Relaxed point defects in Ba2ZnO3 (C2/c)

Each is one defect in a periodic cell, named by the atoms that it adds and removes. Nearby atoms may have rearranged, and its site needn't be the most stable one. Unless it was free, the lattice is the bulk crystal's, which may come from another functional.

One interstitial Cu atom (Ba24CuO36Zn12, charge -2, atomic moments summing to 0.5 μB), relaxed in r2SCAN:
73
Lattice="-8.7734 -5.6882 -0.0256 -8.7734 5.6882 -0.0256 0.7622 0 -12.5602" pbc="T T T"
O -3.841 -1.23 -12.157
O -9.601 -1.108 -12.186
O -6.663 4.597 -12.167
Ba -6.475 -1.089 -11.657
Ba -12.341 -1.148 -11.574
Ba -9.595 4.468 -11.616
O -4.088 2.164 -11.21
O -9.154 1.904 -11.014
O -6.379 -3.747 -10.905
Ba -8.998 -3.28 -10.782
Ba -12.511 2.118 -10.681
Ba -6.587 2.402 -10.717
Zn -9.476 0.033 -10.564
Zn -15.389 0.01 -10.548
Zn -3.571 -0.426 -10.35
Cu -2.731 1.656 -10.023
O -2.451 -1.792 -9.514
O -8.155 -0.949 -9.474
O -8.302 5.47 -9.548
O -14.1 -0.92 -9.374
O -5.265 -0.309 -9.379
O -11.094 0.166 -9.431
Zn -1.217 0.383 -8.528
Zn -12.722 0.009 -8.299
Zn -6.881 0.036 -8.334
Ba -9.786 2.294 -8.277
Ba -6.759 -3.231 -8.142
O -7.073 1.976 -7.99
Ba -4.415 2.421 -7.965
O -12.981 1.893 -7.853
O -9.218 -3.665 -7.675
Ba -9.851 -1.233 -7.345
Ba -7.163 4.673 -7.295
Ba -3.806 -1.21 -7.249
O -9.848 4.707 -6.862
O -12.536 -1.134 -6.693
O -6.778 -1.058 -6.687
O -6.849 -4.58 -5.79
O -4.093 1.128 -5.795
O -9.912 1.155 -5.846
Ba -9.795 -4.49 -5.355
Ba -12.764 1.172 -5.344
Ba -6.96 1.191 -5.337
O -9.557 -1.939 -4.594
O -3.692 -1.943 -4.583
O -6.654 3.73 -4.629
Ba -12.779 -2.343 -4.353
Ba -6.944 -2.329 -4.401
Ba -9.865 3.384 -4.42
Zn -9.845 -0.028 -4.283
Zn -15.633 -0.051 -4.242
Zn -3.987 -0.03 -4.213
O -11.483 -0.056 -3.183
O -5.672 -0.037 -3.183
O -8.581 1.084 -3.183
O -8.548 5.657 -3.177
O -14.404 1.048 -3.137
O -2.73 1.073 -3.122
Zn -13.121 -0.061 -2.082
Zn -7.331 -0.041 -2.118
Zn -1.444 -0.026 -2.068
Ba -10.226 -2.334 -1.958
Ba -4.361 -2.362 -1.941
Ba -7.256 3.35 -1.921
O -10.508 3.746 -1.77
O -13.406 -1.971 -1.742
O -7.586 -1.956 -1.723
Ba -7.285 -4.518 -0.988
Ba -10.209 1.194 -0.996
Ba -4.399 1.124 -0.891
O -10.034 -4.561 -0.511
O -12.97 1.125 -0.543
O -7.238 1.11 -0.53

One interstitial Cu atom (Ba24CuO36Zn12, atomic moments summing to 0.7 μB), relaxed in r2SCAN:
73
Lattice="-8.7734 -5.6882 -0.0256 -8.7734 5.6882 -0.0256 0.7622 0 -12.5602" pbc="T T T"
O -9.647 -1.124 -12.19
O -6.692 4.547 -12.158
O -3.707 -1.092 -12.079
Ba -9.519 4.447 -11.662
Ba -12.35 -1.185 -11.602
Ba -6.391 -1.116 -11.636
Ba -8.959 -3.323 -10.951
O -9.118 1.887 -10.955
O -6.32 -3.78 -10.927
O -3.51 2.008 -10.885
Ba -12.454 2.24 -10.656
Ba -6.542 2.341 -10.707
Zn -15.333 -0.028 -10.557
Zn -9.461 -0.009 -10.561
Zn -3.52 -0.107 -10.344
O -8.164 -1.054 -9.487
O -11.126 0.103 -9.456
O -8.227 5.6 -9.481
O -2.354 -1.545 -9.431
O -14.087 -1.055 -9.423
O -5.255 -0.075 -9.407
Cu -2.347 1.831 -9.41
Zn -1.185 -0.111 -8.509
Zn -6.92 -0.027 -8.352
Zn -12.79 -0.011 -8.348
Ba -9.801 2.241 -8.254
Ba -6.94 -3.347 -8.174
O -9.93 -3.671 -7.988
O -13.132 1.886 -7.955
O -7.164 1.909 -7.953
Ba -4.529 2.365 -7.933
Ba -9.902 -1.178 -7.306
Ba -3.963 -1.242 -7.221
Ba -7.087 4.574 -7.248
O -9.768 4.592 -6.803
O -12.605 -1.125 -6.718
O -6.783 -1.14 -6.726
O -7.117 -4.567 -5.85
O -9.986 1.128 -5.837
O -4.19 1.106 -5.786
Ba -9.898 -4.501 -5.414
Ba -12.777 1.17 -5.367
Ba -6.99 1.132 -5.305
O -6.675 3.726 -4.656
O -9.555 -1.947 -4.642
O -3.719 -1.946 -4.58
Ba -6.941 -2.352 -4.38
Ba -9.877 3.365 -4.409
Ba -12.826 -2.329 -4.341
Zn -15.708 -0.039 -4.284
Zn -9.865 -0.037 -4.26
Zn -4.01 -0.033 -4.198
O -11.506 -0.069 -3.174
O -14.42 1.032 -3.211
O -8.587 5.657 -3.203
O -5.652 -0.032 -3.119
O -8.592 1.032 -3.137
O -2.733 1.083 -3.149
Zn -13.148 -0.038 -2.088
Zn -7.304 -0.039 -2.063
Zn -1.457 -0.035 -2.1
Ba -10.188 -2.329 -2.006
Ba -4.364 -2.325 -1.915
Ba -7.293 3.333 -1.946
O -7.564 -1.962 -1.669
O -13.457 -1.948 -1.706
O -10.52 3.74 -1.743
Ba -7.249 -4.554 -1.016
Ba -10.238 1.167 -0.983
Ba -4.34 1.19 -0.91
O -10.051 -4.585 -0.538
O -13.027 1.125 -0.51
O -7.119 1.121 -0.471

One interstitial Cu atom (Ba24CuO36Zn12, charge +2, atomic moments summing to 0.9 μB), relaxed in r2SCAN:
73
Lattice="-8.7734 -5.6882 -0.0256 -8.7734 5.6882 -0.0256 0.7622 0 -12.5602" pbc="T T T"
O -9.661 -1.154 -12.194
O -3.693 -1.015 -12.077
O -6.713 4.562 -12.132
Ba -12.562 -1.145 -11.816
Ba -9.526 4.49 -11.685
Ba -6.406 -1.114 -11.643
O -6.226 -3.766 -10.938
Ba -8.987 -3.415 -10.938
O -9.376 1.848 -10.825
O -3.133 2.024 -10.663
Ba -12.359 2.342 -10.725
Ba -6.714 2.349 -10.664
Zn -9.466 -0.096 -10.559
Zn -15.326 0.012 -10.546
Zn -3.562 0.081 -10.416
O -8.227 -5.606 -9.456
Cu -11.128 -2.444 -9.453
O -8.14 -1.085 -9.475
O -11.129 -0.578 -9.455
O -14.116 -1.085 -9.432
O -2.355 -1.126 -9.429
O -5.256 0.083 -9.426
Zn -6.93 0.013 -8.363
Zn -1.148 0.08 -8.442
Zn -12.791 -0.095 -8.349
O -10.35 -3.665 -8.219
Ba -6.769 -3.341 -8.22
Ba -9.897 2.343 -8.185
O -12.88 1.848 -8.083
O -7.256 1.923 -7.945
Ba -4.495 2.275 -7.944
Ba -3.957 -1.198 -7.197
Ba -7.076 4.575 -7.239
Ba -9.694 -1.146 -7.092
O -6.768 -1.126 -6.752
O -9.788 4.674 -6.806
O -12.589 -1.154 -6.714
O -7.104 -4.525 -5.903
O -9.969 1.141 -5.832
O -4.189 1.084 -5.783
Ba -9.91 -4.452 -5.374
Ba -12.751 1.158 -5.38
Ba -6.976 1.16 -5.277
O -6.703 3.754 -4.665
O -9.504 -1.899 -4.594
O -3.743 -1.939 -4.596
Ba -12.839 -2.322 -4.357
Ba -6.889 -2.334 -4.365
Ba -9.891 3.399 -4.397
Zn -15.718 -0.008 -4.314
Zn -9.849 0.017 -4.201
Zn -4.016 -0.03 -4.185
O -8.616 -5.657 -3.259
O -11.51 -0.028 -3.174
O -14.435 1.076 -3.244
O -5.629 0.035 -3.065
O -8.584 1.075 -3.105
O -2.735 1.092 -3.149
Zn -13.171 0.016 -2.148
Zn -1.456 -0.031 -2.112
Ba -10.178 -2.322 -1.992
Zn -7.301 -0.009 -2.035
Ba -7.355 3.353 -1.96
Ba -4.354 -2.289 -1.925
O -13.513 -1.9 -1.755
O -7.539 -1.935 -1.659
O -10.502 3.748 -1.726
Ba -7.27 -4.528 -1.046
Ba -10.268 1.157 -0.969
Ba -4.335 1.235 -0.948
O -10.056 -4.605 -0.54
O -13.049 1.141 -0.518
O -7.143 1.162 -0.42

One interstitial Fe atom (Ba24FeO36Zn12, charge +2, atomic moments summing to 3.8 μB), loosely relaxed in r2SCAN:
73
Lattice="-8.7734 -5.6882 -0.0256 -8.7734 5.6882 -0.0256 0.7622 0 -12.5602" pbc="T T T"
O -9.685 -1.154 -12.204
O -3.702 -1.033 -12.077
O -6.743 4.554 -12.127
Ba -12.57 -1.134 -11.804
Ba -9.535 4.493 -11.682
Ba -6.385 -1.118 -11.642
Ba -8.898 -3.399 -11.007
O -6.192 -3.79 -10.938
O -9.417 1.831 -10.811
O -3.152 2.028 -10.749
Ba -12.352 2.331 -10.73
Ba -6.743 2.339 -10.656
Zn -9.484 -0.117 -10.55
Zn -15.332 -0.007 -10.538
Zn -3.578 0.083 -10.422
Fe -11.135 -2.581 -9.451
O -8.13 -1.098 -9.491
O -11.134 -0.67 -9.452
O -8.232 -5.558 -9.444
O -14.14 -1.096 -9.413
O -2.362 -1.101 -9.425
O -5.265 0.132 -9.432
Zn -12.783 -0.113 -8.355
Zn -6.944 -0.001 -8.367
Zn -1.143 0.08 -8.428
Ba -6.756 -3.348 -8.225
Ba -9.918 2.33 -8.174
O -10.346 -3.662 -8.129
O -12.854 1.833 -8.092
O -7.307 1.903 -7.939
Ba -4.599 2.291 -7.872
Ba -3.965 -1.19 -7.196
Ba -7.112 4.572 -7.236
Ba -9.702 -1.134 -7.099
O -6.759 -1.131 -6.752
O -9.795 4.653 -6.799
O -12.586 -1.152 -6.701
O -7.098 -4.536 -5.906
O -9.981 1.133 -5.815
O -4.199 1.07 -5.764
Ba -9.919 -4.468 -5.371
Ba -12.759 1.142 -5.384
Ba -7.007 1.146 -5.26
O -6.703 3.737 -4.677
O -9.504 -1.913 -4.596
O -3.743 -1.946 -4.601
Ba -6.893 -2.351 -4.356
Ba -9.893 3.388 -4.386
Ba -12.85 -2.326 -4.346
Zn -15.718 -0.025 -4.318
Zn -9.867 -0.005 -4.194
Zn -4.021 -0.038 -4.172
O -11.522 -0.051 -3.169
O 0.162 0.006 -3.228
O -14.438 1.062 -3.249
O -5.647 0.006 -3.067
O -8.6 1.054 -3.095
O -2.742 1.09 -3.145
Zn -13.181 -0.001 -2.146
Zn -1.461 -0.039 -2.12
Ba -10.184 -2.328 -1.996
Zn -7.315 -0.028 -2.026
Ba -7.37 3.334 -1.962
Ba -4.367 -2.299 -1.931
O -13.535 -1.911 -1.747
O -10.517 3.741 -1.718
O -7.556 -1.954 -1.64
Ba -7.257 -4.541 -1.055
Ba -10.278 1.142 -0.958
Ba -4.341 1.222 -0.946
O -10.064 -4.62 -0.552
O -13.057 1.136 -0.526
O -7.162 1.149 -0.413

One interstitial Fe atom (Ba24FeO36Zn12, charge +4, atomic moments summing to 3.8 μB), relaxed in r2SCAN:
73
Lattice="-8.7734 -5.6882 -0.0256 -8.7734 5.6882 -0.0256 0.7622 0 -12.5602" pbc="T T T"
O -6.364 4.217 -12.266
O -3.81 -1.104 -12.154
O -9.464 -1.116 -12.078
Ba -6.567 -1.085 -11.651
Ba -9.608 4.446 -11.676
Ba -12.054 -0.982 -11.418
O -4.049 2.116 -11.398
O -6.396 -3.797 -10.908
O -9.341 1.923 -10.863
Ba -9.209 -3.403 -10.718
Ba -12.495 2.39 -10.661
Zn -3.827 0.066 -10.598
Zn -15.234 0.049 -10.385
Zn -9.365 0.026 -10.405
Ba -6.879 2.432 -10.198
O -8.181 5.326 -9.578
O -2.451 -0.831 -9.545
O -13.991 -1.052 -9.438
O -8.117 -1.122 -9.429
O -5.343 0.266 -9.434
O -11.024 0.004 -9.29
Zn -1.044 0.019 -8.432
Zn -12.741 0.017 -8.295
Zn -6.933 -0.018 -8.293
O -10.011 -3.736 -8.164
Ba -10.011 2.32 -8.152
Ba -3.874 2.354 -8.202
Ba -6.893 -3.343 -8.126
O -13.031 1.94 -8.01
O -7.443 1.838 -7.809
Ba -4.029 -1.13 -7.285
Ba -9.779 -1.169 -7.192
Ba -6.941 4.468 -7.164
O -9.778 4.615 -6.825
O -12.64 -1.177 -6.728
O -6.737 -1.155 -6.719
O -7.002 -4.583 -5.856
O -4.159 1.149 -5.914
O -10.131 1.109 -5.736
Ba -9.798 -4.47 -5.423
Ba -12.845 1.118 -5.375
Ba -6.985 1.153 -5.337
O -3.873 -1.955 -4.665
O -9.502 -1.927 -4.595
Ba -10.112 3.413 -4.569
O -6.634 3.757 -4.618
Ba -12.81 -2.383 -4.407
Ba -6.883 -2.356 -4.401
Zn -15.654 -0.003 -4.27
Zn -4.016 -0.024 -4.332
Zn -9.935 -0.061 -4.18
O -2.643 0.997 -3.299
O -8.526 -5.586 -3.195
O -5.602 0.048 -3.137
O -14.378 0.982 -3.114
O -8.625 0.98 -3.06
O -11.529 -0.323 -2.982
Ba -7.722 3.372 -2.32
Zn -7.259 -0.053 -2.166
Zn -1.383 -0.049 -2.146
Ba -10.03 -2.378 -1.968
Ba -4.419 -2.404 -1.964
Zn -13.166 -0.081 -1.999
O -10.514 3.735 -1.811
O -7.439 -1.908 -1.628
O -13.722 -2.064 -1.357
Ba -4.08 0.938 -1.163
Ba -7.245 -4.57 -0.951
Ba -10.29 1.15 -0.928
O -10.092 -4.657 -0.499
O -13.062 1.074 -0.414
O -7.05 1.432 -0.423
Fe -5.988 2.858 -0.033

One interstitial Fe atom (Ba24FeO36Zn12, atomic moments summing to 2.1 μB), relaxed in r2SCAN:
73
Lattice="-8.7734 -5.6882 -0.0256 -8.7734 5.6882 -0.0256 0.7622 0 -12.5602" pbc="T T T"
O -9.647 -1.077 -12.209
O -6.69 4.553 -12.155
O -3.71 -1.102 -12.105
Ba -6.406 -1.119 -11.654
Ba -9.494 4.501 -11.667
Ba -12.331 -1.184 -11.605
Ba -8.947 -3.29 -10.975
O -9.116 1.927 -10.959
O -6.253 -3.773 -10.927
O -3.488 1.941 -10.906
Ba -12.415 2.274 -10.663
Ba -6.54 2.345 -10.702
Zn -15.296 -0.01 -10.563
Zn -9.458 0.021 -10.568
Zn -3.556 -0.112 -10.373
O -8.179 -1.048 -9.49
O -11.113 0.152 -9.461
Fe -2.383 1.894 -9.473
O -8.174 5.655 -9.46
O -2.329 -1.415 -9.433
O -14.056 -1.036 -9.427
O -5.274 -0.124 -9.421
Zn -1.129 -0.091 -8.501
Zn -12.764 0.021 -8.355
Zn -6.927 -0.024 -8.36
Ba -9.807 2.263 -8.261
Ba -6.881 -3.338 -8.201
O -10.106 -3.768 -8.013
O -13.101 1.928 -7.963
O -7.188 1.905 -7.984
Ba -4.51 2.404 -7.905
Ba -9.899 -1.2 -7.323
Ba -3.947 -1.191 -7.225
Ba -7.057 4.573 -7.25
O -9.742 4.59 -6.796
O -12.578 -1.075 -6.712
O -6.78 -1.138 -6.731
O -7.106 -4.558 -5.867
O -9.973 1.117 -5.867
O -4.179 1.111 -5.77
Ba -9.896 -4.506 -5.401
Ba -12.767 1.19 -5.371
Ba -6.976 1.141 -5.326
O -9.553 -1.947 -4.656
O -6.665 3.73 -4.653
O -3.702 -1.938 -4.587
Ba -6.936 -2.349 -4.39
Ba -9.861 3.357 -4.414
Ba -12.815 -2.317 -4.348
Zn -15.699 -0.035 -4.296
Zn -9.861 -0.035 -4.28
Zn -4.003 -0.032 -4.195
O -11.499 -0.051 -3.182
O -14.416 1.032 -3.21
O -8.584 1.035 -3.159
O -2.724 1.094 -3.155
O -8.582 5.662 -3.222
O -5.643 -0.029 -3.117
Zn -13.138 -0.031 -2.085
Zn -7.304 -0.035 -2.076
Zn -1.446 -0.028 -2.114
Ba -10.186 -2.316 -2.007
Ba -4.354 -2.332 -1.924
Ba -7.286 3.345 -1.947
O -7.562 -1.959 -1.687
O -13.448 -1.943 -1.705
O -10.508 3.753 -1.744
Ba -7.244 -4.544 -1.015
Ba -10.223 1.189 -0.989
Ba -4.332 1.185 -0.938
O -10.04 -4.574 -0.562
O -13.018 1.123 -0.501
O -7.124 1.129 -0.481

One interstitial Fe atom (Ba24FeO36Zn12, charge -2), relaxed in r2SCAN:
73
Lattice="-8.7734 -5.6882 -0.0256 -8.7734 5.6882 -0.0256 0.7622 0 -12.5602" pbc="T T T"
O -3.966 -1.311 -12.122
O -9.461 -1.02 -12.146
O -6.701 4.602 -12.134
Fe -2.142 1.446 -11.825
Ba -12.255 -1.253 -11.678
Ba -6.512 -1.13 -11.615
Ba -9.449 4.538 -11.579
O -4.027 1.982 -11.173
O -9.285 1.956 -10.888
O -6.223 -3.765 -10.839
Ba -12.359 2.264 -10.663
Ba -6.545 2.355 -10.693
Zn -3.485 -0.067 -10.572
Ba -9.092 -3.261 -10.524
Zn -15.246 -0.001 -10.521
Zn -9.421 0.052 -10.508
O -13.97 -1.088 -9.463
O -8.116 -0.922 -9.372
O -16.868 -0.068 -9.379
O -11.045 -0.094 -9.385
O -2.278 -1.353 -9.322
O -5.113 -0.106 -9.349
Zn -12.709 -0.028 -8.354
Zn -1.067 -0.028 -8.401
Ba -3.862 2.261 -8.391
Zn -6.778 0.036 -8.314
Ba -9.763 2.285 -8.218
Ba -6.812 -3.362 -8.136
O -7.087 1.951 -7.966
O -10.01 -3.786 -7.906
O -13.007 1.878 -7.948
Ba -9.781 -1.205 -7.235
Ba -3.899 -1.222 -7.231
Ba -6.838 4.484 -7.243
O -12.612 -1.172 -6.744
O -6.769 -1.134 -6.686
O -9.67 4.548 -6.723
O -9.998 1.102 -5.861
O -4.104 1.101 -5.861
O -7.029 -4.597 -5.842
Ba -9.875 -4.547 -5.358
Ba -12.776 1.165 -5.357
Ba -6.908 1.183 -5.366
O -9.633 -1.965 -4.599
O -3.66 -1.969 -4.604
O -6.664 3.755 -4.582
Ba -12.768 -2.341 -4.427
Ba -9.836 3.347 -4.392
Ba -7.007 -2.379 -4.336
Zn -4.04 -0.065 -4.259
Zn -15.711 -0.02 -4.241
Zn -9.865 -0.039 -4.248
O -5.771 -0.204 -3.283
O -11.514 0.007 -3.183
O -14.45 1.114 -3.184
O -8.603 1.1 -3.226
O -8.591 -5.643 -3.117
O -2.807 1.03 -3.123
Zn -7.428 -0.054 -2.135
Zn -13.171 0.018 -2.116
Zn -1.517 0.009 -2.021
Ba -4.337 -2.313 -1.904
Ba -7.359 3.433 -1.917
Ba -10.307 -2.316 -1.849
O -13.493 -1.878 -1.809
O -7.67 -1.951 -1.702
O -10.475 3.778 -1.707
Ba -4.758 1.214 -1.122
Ba -10.224 1.215 -0.952
Ba -7.259 -4.466 -0.906
O -13.017 1.136 -0.511
O -7.426 1.109 -0.533
O -10.071 -4.513 -0.42

One interstitial Fe atom (Ba24FeO36Zn12, charge -4, atomic moments summing to 2.1 μB), relaxed in r2SCAN:
73
Lattice="-8.7734 -5.6882 -0.0256 -8.7734 5.6882 -0.0256 0.7622 0 -12.5602" pbc="T T T"
O -6.679 4.553 -12.253
O -3.713 -1.126 -12.058
O -9.361 -1.068 -11.972
Ba -9.493 4.502 -11.68
Ba -6.647 -1.327 -11.56
Ba -11.897 -1.196 -11.32
O -6.134 -3.86 -10.959
O -9.416 2.093 -11.047
O -3.425 1.901 -10.769
Ba -6.492 2.32 -10.755
Ba -12.313 2.288 -10.724
Ba -9.502 -3.609 -10.647
Zn -15.199 -0.039 -10.591
Zn -3.658 -0.012 -10.447
Zn -9.062 0.062 -10.244
O -8.151 5.576 -9.502
O -8.224 -2.005 -9.417
O -2.336 -1.095 -9.419
O -13.917 -0.986 -9.443
O -5.32 -0.091 -9.431
O -10.925 0.063 -9.247
Zn -7.142 0.076 -8.598
Zn -1.044 -0.052 -8.339
Zn -12.651 0.059 -8.269
Ba -9.756 2.313 -8.278
Ba -6.782 -3.513 -8.198
Ba -4.126 2.337 -8.137
O -12.903 1.989 -7.979
O -10.271 -3.91 -7.916
O -6.908 2.111 -7.903
Ba -9.737 -1.348 -7.317
Ba -4.063 -1.144 -7.286
Ba -6.892 4.537 -7.149
O -6.848 -1.138 -6.905
O -9.658 4.542 -6.757
O -12.723 -1.105 -6.681
O -9.965 1.047 -5.94
O -4.214 1.153 -5.822
O -7.01 -4.598 -5.687
Ba -6.997 1.073 -5.458
Ba -9.874 -4.553 -5.317
Ba -12.912 1.28 -5.306
O -3.669 -1.814 -4.696
O -6.97 3.496 -4.737
O -9.78 -2.027 -4.615
Ba -9.915 3.276 -4.562
Ba -7.072 -2.267 -4.371
Ba -12.917 -2.294 -4.332
Zn -10.02 -0.09 -4.32
Zn -4.079 0.039 -4.224
Zn -15.499 -0.13 -4.024
O -11.667 0.054 -3.256
O -8.596 -5.668 -3.242
O -8.701 0.892 -3.223
O -5.73 0.038 -3.138
O -2.8 1.052 -3.092
O -14.394 1.879 -3.121
Zn -13.463 0.163 -2.285
Ba -7.746 3.197 -2.159
Zn -7.405 -0.069 -2.064
Zn -1.443 -0.02 -2.108
Ba -10.341 -2.337 -1.905
Ba -4.26 -2.158 -1.916
O -10.381 3.725 -1.761
O -7.749 -1.928 -1.691
O -12.933 -1.998 -1.35
Ba -7.291 -4.42 -1.047
Ba -10.332 1.079 -0.923
Ba -4.581 1.209 -0.874
Fe -14.58 -1.451 -0.657
O -10.034 -4.571 -0.548
O -12.927 1.182 -0.536
O -7.316 1.013 -0.442

One interstitial Fe atom (Ba24FeO36Zn12, charge -3, atomic moments summing to 1.5 μB), relaxed in r2SCAN:
73
Lattice="-8.7734 -5.6882 -0.0256 -8.7734 5.6882 -0.0256 0.7622 0 -12.5602" pbc="T T T"
O -6.672 4.527 -12.24
O -3.717 -1.13 -12.106
O -9.337 -1.072 -11.983
Ba -9.532 4.512 -11.686
Ba -6.621 -1.336 -11.558
Ba -11.882 -1.211 -11.329
O -6.141 -3.877 -10.971
O -9.373 2.111 -11.035
O -3.436 1.896 -10.785
Ba -12.31 2.309 -10.705
Ba -6.506 2.303 -10.745
Ba -9.513 -3.598 -10.644
Zn -15.214 -0.05 -10.584
Zn -3.675 -0.019 -10.473
Zn -9.037 0.024 -10.22
O -13.915 -0.996 -9.453
O -8.164 5.598 -9.492
O -8.247 -1.98 -9.418
O -2.35 -1.088 -9.429
O -5.323 -0.117 -9.414
O -10.919 0.062 -9.27
Zn -7.14 0.093 -8.56
Zn -1.064 -0.053 -8.332
Zn -12.646 0.044 -8.301
Ba -9.741 2.32 -8.28
Ba -6.779 -3.469 -8.22
Ba -4.117 2.341 -8.144
O -12.888 1.977 -7.974
O -10.283 -3.901 -7.936
O -6.898 2.127 -7.869
Ba -9.73 -1.325 -7.304
Ba -4.059 -1.137 -7.282
Ba -6.885 4.567 -7.22
O -6.859 -1.077 -6.839
O -12.711 -1.106 -6.691
O -9.681 4.545 -6.737
O -9.986 1.088 -5.909
O -7.089 -4.545 -5.775
O -4.199 1.146 -5.81
Ba -12.844 1.208 -5.36
Ba -6.994 1.169 -5.435
Ba -9.925 -4.515 -5.342
O -9.671 -1.998 -4.6
O -3.776 -1.882 -4.642
O -6.771 3.725 -4.648
Ba -9.984 3.326 -4.524
Ba -7.008 -2.286 -4.4
Ba -12.903 -2.302 -4.295
Zn -9.976 -0.073 -4.304
Zn -4.079 0.017 -4.213
Zn -15.667 -0.009 -4.148
O -11.656 0.015 -3.265
O -5.732 0.049 -3.158
O 0.103 -0.015 -3.225
O -8.678 0.923 -3.214
O -14.471 1.395 -3.232
O -2.828 1.102 -3.11
Zn -7.387 -0.079 -2.075
Zn -1.524 -0.004 -2.105
Zn -13.285 0.102 -2.091
Ba -7.766 3.209 -2.141
Ba -10.287 -2.323 -1.894
Ba -4.384 -2.28 -1.926
O -10.512 3.75 -1.775
O -7.595 -1.98 -1.738
O -12.906 -1.943 -1.376
Ba -7.348 -4.484 -1.033
Ba -10.27 1.102 -0.881
Ba -4.583 1.212 -0.885
Fe -14.582 -1.458 -0.668
O -10.037 -4.563 -0.55
O -12.858 1.241 -0.499
O -7.333 0.99 -0.445

One interstitial Fe atom (Ba24FeO36Zn12, charge -1, atomic moments summing to 2.7 μB), relaxed in r2SCAN:
73
Lattice="-8.7734 -5.6882 -0.0256 -8.7734 5.6882 -0.0256 0.7622 0 -12.5602" pbc="T T T"
O -9.648 -1.081 -12.219
O -6.682 4.555 -12.17
O -3.675 -1.066 -12.068
Ba -9.517 4.452 -11.659
Ba -12.32 -1.146 -11.571
Ba -6.381 -1.115 -11.627
Ba -8.975 -3.32 -10.983
O -9.052 1.893 -10.994
O -6.314 -3.782 -10.921
O -3.551 2.062 -10.868
Ba -12.485 2.254 -10.661
Ba -6.498 2.355 -10.704
Zn -15.338 -0.021 -10.562
Zn -9.454 0.016 -10.572
Zn -3.428 -0.097 -10.271
Fe -11.132 -3.697 -9.474
O -8.158 -1.019 -9.495
O -11.116 0.23 -9.459
O -8.211 5.554 -9.471
O -2.333 -1.685 -9.434
O -14.072 -1.017 -9.424
O -5.238 -0.177 -9.423
Zn -1.251 -0.087 -8.61
Zn -6.885 -0.016 -8.367
Zn -12.776 0.019 -8.346
Ba -9.743 2.247 -8.259
Ba -6.951 -3.331 -8.199
O -9.956 -3.632 -8.037
O -7.138 1.909 -7.984
O -13.179 1.897 -7.926
Ba -4.483 2.378 -7.905
Ba -9.911 -1.152 -7.355
Ba -7.081 4.578 -7.273
Ba -3.934 -1.235 -7.243
O -9.781 4.628 -6.834
O -12.582 -1.08 -6.7
O -6.784 -1.128 -6.728
O -7.13 -4.562 -5.861
O -9.984 1.146 -5.831
O -4.166 1.102 -5.76
Ba -9.911 -4.489 -5.466
Ba -12.773 1.185 -5.367
Ba -6.968 1.139 -5.324
O -9.547 -1.943 -4.654
O -6.675 3.725 -4.653
O -3.704 -1.945 -4.567
Ba -6.942 -2.356 -4.395
Ba -9.855 3.38 -4.431
Ba -12.819 -2.32 -4.341
Zn -15.709 -0.039 -4.301
Zn -9.86 -0.036 -4.276
Zn -3.997 -0.036 -4.188
O -11.5 -0.077 -3.18
O -14.423 1.025 -3.216
O -8.577 1.027 -3.151
O -2.727 1.102 -3.156
O -8.585 5.669 -3.223
O -5.642 -0.021 -3.118
Zn -13.142 -0.033 -2.086
Zn -7.293 -0.039 -2.066
Zn -1.457 -0.035 -2.127
Ba -10.178 -2.323 -2.016
Ba -4.364 -2.31 -1.907
Ba -7.282 3.334 -1.943
O -10.515 3.743 -1.771
O -7.549 -1.964 -1.687
O -13.452 -1.942 -1.709
Ba -7.255 -4.549 -1.016
Ba -10.223 1.187 -0.993
Ba -4.316 1.2 -0.872
O -10.054 -4.587 -0.578
O -13.014 1.149 -0.532
O -7.095 1.125 -0.482

One interstitial Fe atom (Ba24FeO36Zn12, charge +1, atomic moments summing to 3 μB), relaxed in r2SCAN:
73
Lattice="-8.7734 -5.6882 -0.0256 -8.7734 5.6882 -0.0256 0.7622 0 -12.5602" pbc="T T T"
O -9.653 -1.067 -12.186
O -3.734 -1.08 -12.11
O -6.718 4.595 -12.143
Ba -6.396 -1.068 -11.657
Ba -9.51 4.532 -11.68
Ba -12.359 -1.166 -11.626
Ba -8.856 -3.256 -11.039
O -6.23 -3.734 -10.929
O -3.331 1.932 -10.933
O -9.176 1.958 -10.927
Ba -12.392 2.296 -10.673
Ba -6.611 2.385 -10.696
Zn -15.306 0.031 -10.554
Zn -9.469 0.034 -10.545
Zn -3.626 -0.08 -10.422
O -8.204 -5.602 -9.465
Fe -11.128 -3.732 -9.458
O -8.165 -1.03 -9.483
O -11.127 0.117 -9.454
O -2.353 -1.243 -9.429
O -14.089 -1.029 -9.424
O -5.277 0.085 -9.414
Zn -1.084 -0.08 -8.435
Zn -12.784 0.034 -8.364
Zn -6.949 0.03 -8.353
Ba -6.871 -3.303 -8.187
Ba -9.864 2.295 -8.235
O -10.157 -3.757 -7.953
O -13.079 1.958 -7.981
O -7.252 1.953 -7.954
Ba -4.627 2.433 -7.841
Ba -9.896 -1.166 -7.283
Ba -3.972 -1.159 -7.203
Ba -7.087 4.62 -7.226
O -9.748 4.609 -6.771
O -12.602 -1.067 -6.723
O -6.763 -1.094 -6.738
O -7.11 -4.531 -5.857
O -9.991 1.133 -5.861
O -4.21 1.136 -5.763
Ba -12.777 1.206 -5.37
Ba -9.897 -4.477 -5.348
Ba -7.017 1.166 -5.296
O -6.661 3.749 -4.67
O -9.556 -1.921 -4.648
O -3.722 -1.913 -4.596
Ba -6.943 -2.323 -4.378
Ba -9.883 3.371 -4.393
Ba -12.824 -2.289 -4.339
Zn -15.698 -0.021 -4.289
Zn -9.879 -0.013 -4.266
Zn -4.029 -0.01 -4.191
O -11.51 -0.027 -3.175
O -14.415 1.05 -3.211
O -8.583 5.672 -3.218
O -5.663 -0.017 -3.106
O -8.603 1.05 -3.138
O -2.736 1.102 -3.149
Zn -13.14 -0.014 -2.083
Zn -7.322 -0.021 -2.06
Zn -1.442 -0.01 -2.106
Ba -10.192 -2.289 -2.01
Ba -4.362 -2.316 -1.93
Ba -7.304 3.367 -1.945
O -13.461 -1.923 -1.702
O -7.582 -1.94 -1.654
O -10.522 3.776 -1.727
Ba -7.23 -4.523 -1.026
Ba -10.241 1.205 -0.978
Ba -4.348 1.208 -0.976
O -10.036 -4.551 -0.56
O -13.028 1.133 -0.489
O -7.135 1.158 -0.467
